Relaxed structures from a DFT study of the CsCl-type NiAl(110) / C54 TiSi2(001) junction

They can include metastable forms and reference structures, such as a clean host or a free molecule. Learned potentials proposed many of the starting structures, and made any amorphous part.

The stack (40 Al, 40 Ni, 48 Si and 24 Ti atoms), relaxed in r2SCAN under constraints:
152
Lattice="8.1824 0 0 -4.1219 11.6743 0 0 0 33" pbc="T T F"
Ni 2.046 0 6.5
Ni 6.137 0 6.5
Al -0.004 1.459 6.5
Al 4.087 1.459 6.5
Ni 2.038 2.919 6.5
Ni 6.129 2.919 6.5
Al -0.012 4.378 6.5
Al 4.08 4.378 6.5
Ni -2.061 5.837 6.5
Ni 2.03 5.837 6.5
Al -0.019 7.296 6.5
Al 4.072 7.296 6.5
Ni -2.069 8.756 6.5
Ni 2.023 8.756 6.5
Al -0.027 10.215 6.5
Al 4.064 10.215 6.5
Ni 0 0 8.504
Ni 4.091 0 8.504
Al 2.042 1.459 8.504
Al 6.133 1.459 8.504
Ni -0.008 2.919 8.504
Ni 4.084 2.919 8.504
Al 2.034 4.378 8.504
Al 6.125 4.378 8.504
Ni -0.015 5.837 8.504
Ni 4.076 5.837 8.504
Al -2.065 7.296 8.504
Al 2.026 7.296 8.504
Ni -0.023 8.756 8.504
Ni 4.068 8.756 8.504
Al -2.072 10.215 8.504
Al 2.019 10.215 8.504
Ni 2.059 0.006 10.482
Ni 6.124 0.004 10.463
Al -0.004 1.454 10.504
Al 4.09 1.472 10.513
Ni 2.03 2.916 10.505
Ni 6.142 2.926 10.489
Al 0 4.379 10.521
Al 4.076 4.374 10.528
Ni -2.058 5.83 10.481
Ni 2.036 5.835 10.488
Al -0.022 7.299 10.509
Al 4.08 7.291 10.521
Ni 2.03 8.746 10.485
Ni -2.07 8.754 10.501
Al -0.028 10.209 10.5
Al 4.067 10.215 10.502
Al 2.046 1.408 12.494
Al 6.131 1.443 12.494
Ni 0.008 2.882 12.526
Al 2.047 4.38 12.531
Al 6.13 4.39 12.477
Ni -0.011 5.867 12.534
Al -2.071 7.297 12.516
Al 2.035 7.283 12.473
Ni -0.048 8.761 12.526
Ni 4.083 8.784 12.538
Al 2.016 10.22 12.455
Al -2.076 10.262 12.478
Ni -0.008 11.672 12.513
Ni 4.027 11.668 12.509
Ni 4.074 2.902 12.568
Ni 4.084 5.828 12.57
Al 0.08 4.386 14.42
Ni 2.048 8.746 14.405
Al -0.043 1.338 14.53
Al 4.122 1.465 14.531
Ni 1.967 2.683 14.539
Ni 6.205 2.98 14.461
Al 4.05 4.316 14.506
Al -0.072 7.381 14.511
Al 4.13 7.377 14.518
Ni -2.108 8.945 14.494
Al -0.021 10.18 14.517
Al 4.047 10.251 14.549
Ni 6.117 5.728 14.58
Ni 1.958 11.563 14.557
Ni 2.037 6.11 14.666
Ni -2.006 11.648 14.681
Si 6.16 1.483 16.235
Si 2.102 4.314 16.16
Si -2.071 7.488 16.25
Si 2.02 10.032 16.29
Si 2.103 1.532 16.528
Si 5.953 4.135 16.508
Si -2.108 10.088 16.499
Si 1.989 7.528 16.558
Ti -0.013 2.973 16.742
Ti -0.109 5.804 16.693
Ti 4.1 5.831 16.744
Ti 0.021 11.662 16.878
Si 4.686 9.298 18.618
Ti 6.142 2.106 18.742
Si 3.485 2.171 18.683
Si 4.696 4.402 18.719
Ti 2.026 4.522 18.732
Ti -2.057 6.858 18.748
Si 0.661 6.998 18.734
Si 3.386 7.067 18.748
Si -0.642 9.241 18.703
Ti 1.991 9.347 18.719
Si -0.697 4.506 18.763
Ti -2.079 11.504 18.799
Si 0.684 2.083 18.895
Si 3.478 11.492 18.917
Si 0.581 11.542 19.16
Si -0.669 2.227 20.95
Ti 2.072 2.2 20.936
Si 4.748 2.159 20.906
Si 0.653 4.53 20.895
Ti 6.119 4.532 20.898
Si 3.42 4.582 20.907
Si -0.665 6.909 20.909
Ti 2.023 6.895 20.902
Si 4.723 6.853 20.906
Ti -2.075 9.212 20.876
Si 0.62 9.197 20.925
Si 3.425 9.25 20.912
Si -3.452 11.512 20.975
Si -0.791 11.544 21.035
Ti 2.064 11.545 21.033
Ti -0.005 1.037 23.101
Si 2.703 1.007 23.096
Si 5.469 1.066 23.096
Si 6.788 3.342 23.096
Si 1.372 3.401 23.096
Ti 4.08 3.371 23.101
Ti -0.017 5.706 23.101
Si 2.691 5.677 23.096
Si 5.457 5.736 23.096
Si -1.406 8.012 23.096
Ti 4.068 8.041 23.101
Si 1.359 8.07 23.096
Si 2.679 10.347 23.096
Si -2.738 10.405 23.096
Ti -0.03 10.376 23.101
Ti 4.086 1.037 25.231
Si 6.794 1.007 25.235
Si 1.378 1.066 25.235
Si 2.697 3.342 25.235
Ti -0.011 3.371 25.231
Si 5.463 3.401 25.235
Si -1.4 5.677 25.235
Si 1.365 5.736 25.235
Ti 4.074 5.706 25.231
Ti -0.024 8.041 25.231
Si 2.685 8.012 25.235
Si -2.732 8.07 25.235
Si -1.412 10.347 25.235
Si 1.353 10.405 25.235
Ti 4.062 10.376 25.231

The stack (41 Al, 41 Ni, 50 Si and 25 Ti atoms), relaxed in r2SCAN under constraints:
157
Lattice="8.1824 0 0 -4.1219 11.6743 0 0 0 33" pbc="T T F"
Ni 2.046 0 6.5
Ni 6.137 0 6.5
Al -0.004 1.459 6.5
Al 4.087 1.459 6.5
Ni 2.038 2.919 6.5
Ni 6.129 2.919 6.5
Al -0.012 4.378 6.5
Al 4.08 4.378 6.5
Ni -2.061 5.837 6.5
Ni 2.03 5.837 6.5
Al -0.019 7.296 6.5
Al 4.072 7.296 6.5
Ni -2.069 8.756 6.5
Ni 2.023 8.756 6.5
Al -0.027 10.215 6.5
Al 4.064 10.215 6.5
Ni 0 0 8.504
Ni 4.091 0 8.504
Al 2.042 1.459 8.504
Al 6.133 1.459 8.504
Ni -0.008 2.919 8.504
Ni 4.084 2.919 8.504
Al 2.034 4.378 8.504
Al 6.125 4.378 8.504
Ni -0.015 5.837 8.504
Ni 4.076 5.837 8.504
Al -2.065 7.296 8.504
Al 2.026 7.296 8.504
Ni -0.023 8.756 8.504
Ni 4.068 8.756 8.504
Al -2.072 10.215 8.504
Al 2.019 10.215 8.504
Al 4.073 7.295 10.436
Ni -2.054 11.643 10.432
Al 4.091 1.459 10.476
Ni 2.036 2.925 10.494
Ni 6.129 2.964 10.511
Al -0.007 4.37 10.499
Al 4.072 4.38 10.488
Ni -2.059 5.834 10.518
Ni 2.025 5.844 10.524
Al -0.021 7.294 10.486
Ni -2.086 8.784 10.518
Ni 2.04 8.781 10.505
Al -0.029 10.225 10.475
Ni 1.985 11.625 10.462
Al -0.008 1.428 10.561
Al 4.064 10.271 10.56
Al 6.051 1.41 12.343
Al 2.133 1.374 12.367
Ni -0.028 5.802 12.446
Ni 4.089 5.89 12.381
Ni 4.041 8.666 12.38
Ni 0.023 8.784 12.371
Ni -0.012 2.967 12.51
Ni 4.088 2.964 12.475
Al -2.069 7.335 12.545
Al -2.081 10.197 12.528
Ni -0.023 11.612 12.526
Al 2.009 4.379 12.616
Al 2.029 7.29 12.572
Al 2.055 10.226 12.57
Al 6.132 4.398 12.666
Ni -0.015 0.468 13.039
Al -0.036 7.396 14.29
Al 4.109 10.095 14.303
Al 4.015 4.616 14.364
Al 4.141 1.492 14.498
Al 4.068 7.41 14.528
Al -0.051 10.078 14.541
Al -0.009 4.62 14.588
Ni -1.908 11.485 14.612
Al 6.879 1.989 14.667
Al 1.326 2.089 14.653
Ni -2.073 6.233 14.829
Ni 2.021 8.77 14.794
Ni 1.887 11.351 14.875
Ni 1.989 6.309 15.05
Ni -2.062 8.75 15.037
Ni 6.022 3.953 15.328
Ni 0.052 0.392 15.537
Ni 2.087 4.019 15.504
Si 2.721 7.563 16.848
Si 1.344 9.867 16.81
Si -1.332 5.247 16.941
Si 5.406 7.507 16.866
Ti -0.033 7.563 16.937
Si -1.368 9.869 16.911
Ti 4.1 0.43 17.017
Si 1.556 0.534 17.029
Si 2.868 2.653 16.986
Si 5.333 2.764 17.003
Ti -0.017 2.856 16.99
Ti 4.069 5.179 16.971
Si 1.172 5.325 17.026
Ti 4.094 9.845 16.972
Si 6.707 0.436 17.056
Si 0.677 1.632 19.125
Ti 6.136 1.671 19.139
Ti 2.025 4.015 19.088
Si 4.753 3.972 19.115
Si -0.703 4.062 19.112
Ti -2.102 6.347 19.094
Si 0.619 6.35 19.143
Si 3.373 6.388 19.094
Si 4.723 8.617 19.099
Si -0.71 8.716 19.09
Ti 2.01 8.679 19.062
Si 0.635 10.938 19.139
Ti -2.072 10.973 19.142
Si 3.401 11.033 19.132
Si 3.434 1.681 19.186
Si 0.64 3.967 21.238
Si 3.409 4.038 21.242
Si 4.707 6.299 21.247
Si 0.628 8.631 21.24
Si 3.397 8.704 21.238
Si 4.752 1.638 21.277
Ti 2.032 1.666 21.277
Si 7.527 1.709 21.265
Ti 6.119 4.003 21.272
Ti 2.016 6.337 21.26
Si -0.704 6.372 21.259
Ti -2.08 8.673 21.255
Si -3.472 10.971 21.268
Si -0.689 11.037 21.266
Ti 2.015 11.006 21.266
Ti -0.012 0.499 23.415
Si 2.697 0.47 23.411
Si 5.462 0.528 23.411
Ti 4.073 2.834 23.415
Si 6.782 2.805 23.411
Si 1.365 2.863 23.411
Si 2.684 5.139 23.411
Ti -0.024 5.169 23.415
Si 5.45 5.198 23.411
Si -1.413 7.474 23.411
Si 1.353 7.533 23.411
Ti 4.061 7.504 23.415
Ti -0.036 9.839 23.415
Si 2.672 9.809 23.411
Si -2.745 9.868 23.411
Si 1.371 0.528 25.549
Ti 4.079 0.499 25.545
Si 6.788 0.47 25.549
Ti -0.018 2.834 25.545
Si 2.691 2.805 25.549
Si 5.456 2.863 25.549
Si -1.407 5.139 25.549
Si 1.359 5.198 25.549
Ti 4.067 5.169 25.545
Ti -0.03 7.504 25.545
Si 2.678 7.474 25.549
Si 5.444 7.533 25.549
Si -1.419 9.809 25.549
Ti 4.055 9.839 25.545
Si 1.347 9.868 25.549

One of the parted halves (40 Al and 40 Ni atoms), relaxed in r2SCAN with the first 32 atoms held:
80
Lattice="8.1824 0 0 -4.1219 11.6743 0 0 0 33" pbc="T T F"
Ni 2.046 0 6.5
Ni 6.137 0 6.5
Al -0.004 1.459 6.5
Al 4.087 1.459 6.5
Ni 2.038 2.919 6.5
Ni 6.129 2.919 6.5
Al -0.012 4.378 6.5
Al 4.08 4.378 6.5
Ni -2.061 5.837 6.5
Ni 2.03 5.837 6.5
Al -0.019 7.296 6.5
Al 4.072 7.296 6.5
Ni -2.069 8.756 6.5
Ni 2.023 8.756 6.5
Al -0.027 10.215 6.5
Al 4.064 10.215 6.5
Ni 0 0 8.504
Ni 4.091 0 8.504
Al 2.042 1.459 8.504
Al 6.133 1.459 8.504
Ni -0.008 2.919 8.504
Ni 4.084 2.919 8.504
Al 2.034 4.378 8.504
Al 6.125 4.378 8.504
Ni -0.015 5.837 8.504
Ni 4.076 5.837 8.504
Al -2.065 7.296 8.504
Al 2.026 7.296 8.504
Ni -0.023 8.756 8.504
Ni 4.068 8.756 8.504
Al -2.072 10.215 8.504
Al 2.019 10.215 8.504
Ni 2.045 0 10.507
Ni 6.136 0 10.507
Al -0.004 1.459 10.496
Al 4.087 1.459 10.496
Ni 2.037 2.919 10.507
Ni 6.129 2.919 10.507
Al -0.012 4.378 10.497
Al 4.079 4.378 10.496
Ni -2.062 5.837 10.507
Ni 2.03 5.837 10.508
Al -0.02 7.297 10.496
Al 4.072 7.297 10.496
Ni -2.069 8.756 10.507
Ni 2.022 8.756 10.507
Al -0.027 10.215 10.496
Al 4.064 10.215 10.496
Ni 0 0 12.477
Ni 4.09 -0.001 12.476
Al 2.041 1.459 12.513
Al 6.132 1.459 12.514
Ni -0.009 2.918 12.477
Ni 4.083 2.919 12.476
Al 2.033 4.378 12.513
Al 6.125 4.378 12.514
Ni -0.016 5.837 12.477
Ni 4.075 5.838 12.477
Al -2.066 7.297 12.514
Al 2.026 7.297 12.514
Ni -0.024 8.756 12.477
Ni 4.067 8.756 12.477
Al -2.073 10.215 12.513
Al 2.018 10.215 12.513
Ni 2.045 0 14.402
Ni 6.135 -0.001 14.403
Ni 2.037 2.918 14.402
Ni 6.128 2.918 14.402
Ni 2.03 5.838 14.402
Ni 6.12 5.837 14.402
Ni -2.069 8.756 14.403
Ni 2.022 8.757 14.403
Al -0.005 1.459 14.564
Al 4.086 1.459 14.563
Al -0.012 4.378 14.563
Al 4.079 4.378 14.563
Al -0.02 7.297 14.564
Al 4.071 7.297 14.564
Al -0.028 10.215 14.564
Al 4.064 10.216 14.564

One of the parted halves (50 Si and 25 Ti atoms), relaxed in r2SCAN with the first 30 atoms held:
75
Lattice="8.1824 0 0 -4.1219 11.6743 0 0 0 33" pbc="T T F"
Ti 2.046 0.001 23.177
Si 7.52 0.031 23.173
Si 0.657 2.307 23.173
Ti 6.131 2.336 23.177
Si 3.422 2.366 23.173
Si 4.742 4.642 23.173
Si -0.675 4.7 23.173
Ti 2.034 4.671 23.177
Ti -2.064 7.006 23.177
Si 0.645 6.977 23.173
Si 3.41 7.035 23.173
Ti 2.021 9.341 23.177
Si 4.73 9.312 23.173
Si -0.687 9.37 23.173
Si 0.632 11.646 23.173
Si 3.429 0.031 25.311
Ti 6.137 0.001 25.307
Ti 2.04 2.336 25.307
Si 4.748 2.307 25.311
Si -0.669 2.366 25.311
Si 0.651 4.642 25.311
Si 3.416 4.7 25.311
Ti 6.125 4.671 25.307
Si -0.681 7.035 25.311
Ti 2.027 7.006 25.307
Si 4.736 6.977 25.311
Ti -2.07 9.341 25.307
Si 0.638 9.312 25.311
Si 3.404 9.37 25.311
Si -3.459 11.646 25.311
Si 3.432 0.022 16.73
Ti 6.137 0.011 16.705
Ti 2.04 2.333 16.706
Si 4.746 2.303 16.735
Si -0.669 2.375 16.737
Si 0.656 4.638 16.731
Si 3.407 4.704 16.733
Ti 6.128 4.666 16.706
Si 4.755 6.942 16.74
Si -0.682 7.041 16.732
Ti 2.032 7.012 16.71
Ti -2.078 9.335 16.708
Si 0.634 9.32 16.728
Si 3.383 9.404 16.739
Si -3.449 11.638 16.737
Si 2.704 1.126 18.874
Ti -0.001 1.17 18.887
Si 5.474 1.21 18.876
Si 1.377 3.544 18.875
Ti 4.081 3.503 18.888
Si 6.788 3.464 18.877
Ti -0.012 5.84 18.886
Si 2.692 5.8 18.877
Si 5.466 5.873 18.88
Si -1.406 8.132 18.875
Si 1.361 8.217 18.874
Ti 4.069 8.173 18.875
Si -2.733 10.546 18.878
Ti -0.03 10.508 18.891
Si 2.674 10.475 18.88
Si 6.792 1.13 21.027
Si 1.387 1.208 21.027
Ti 4.088 1.169 21.019
Ti -0.009 3.503 21.019
Si 2.693 3.464 21.027
Si 5.47 3.543 21.028
Si -1.401 5.8 21.028
Ti 4.076 5.838 21.019
Si 1.375 5.879 21.027
Si 2.682 8.134 21.023
Si -2.727 8.212 21.024
Ti -0.022 8.174 21.019
Si -1.418 10.468 21.029
Si 1.36 10.548 21.03
Ti 4.063 10.509 21.019
